SrBiSbB2O7 (R3)

SrBiSbB2O7 was built from BaSb2B2O7 (R32; itself a constructed crystal) by replacing 50% of the Sb by Bi in an ordered pattern, then replacing Ba by Sr.

How was it computed?
HSE06: hybrid DFT (VASP), gave the structure
r2SCAN: meta-GGA DFT (VASP), relaxed for itself
RPA@r2SCAN: random-phase approximation (VASP), at the HSE06 geometry

Computing times, on virtual CPUs of a shared Intel Xeon server
Method | k-points | One run
HSE06 (VASP) | 3×3×3 | 6 min on 12 CPUs
r2SCAN (VASP) | 6×6×6 | 5.7 min on 1 CPU
SCAN (VASP) | 6×6×6 | 6 min on 1 CPU
TASK (VASP) | 6×6×6 | 5.4 min on 1 CPU
RS-DDH (VASP) | 3×3×3 | 6.1 min on 8 CPUs
RPA@r2SCAN (VASP) | n/a | 78 min on 16 CPUs
One run is the wall time to compute the 12-atom cell from scratch, at fixed geometry with those k-points, plus any analysis of its bands, orbitals and charges, which differs between methods. One run of RS-DDH (VASP) leaves out the run for its permittivity. Semilocal runs correct the energies, forces and stresses of HSE06 (VASP) for a coarse k-mesh, and a single run's time leaves them out. The RPA's time for a cell covers about twenty starts of its program, on the primitive cell and several k-meshes, which count as one run.

Spin-orbit coupling is left out of the properties listed below, though the crystal holds Bi and Sb. The RPA's numerical error is about 5 meV per atom in a crystal with a clear gap and 15 in one without, or at times three times that, so it doesn't resolve smaller differences. The HSE06 k-mesh is coarse, which can put its gap about 0.05 eV off.

What does the calculation predict?
Property | HSE06 | r2SCAN | RPA@r2SCAN
Band gap (eV) | 3.63 | 2.96 | n/a
Formation energy (eV/atom) | −2.125 | −2.240 | −2.222
Volume per atom (Å³) | 13.37 | 13.39 | n/a
Harmonic-mean electron mass (m_e) | 0.581 | 0.600 | n/a
Harmonic-mean hole mass (m_e) | 1.32 | 1.59 | n/a

In HSE06 the gap is indirect; the conduction edge is mainly Sb p, Bi p and O p.

What is known of its stability?
At 0 K, the machine-learned potential MACE-MPA-0 finds it unstable against strain.

Where are the atoms?
The crystal is trigonal (R3). Its primitive cell in extended XYZ format, in Å:
12
Lattice="-2.5135 4.3534 0 2.5135 4.3534 0 2.5135 -1.4511 -7.3309" pbc="T T T"
B 2.513 1.451 -5.132
B 0 5.805 -2.129
O 0 5.805 -3.661
O 1.148 1.216 -5.684
O 0.886 4.74 -5.684
O 2.993 2.751 -5.684
O 0.543 4.537 -1.626
O 1.144 1.614 -1.626
O 0.826 6.909 -1.626
Bi 0 2.902 -2.773
Sb 2.513 4.353 -4.66
Sr 2.513 4.353 -0.036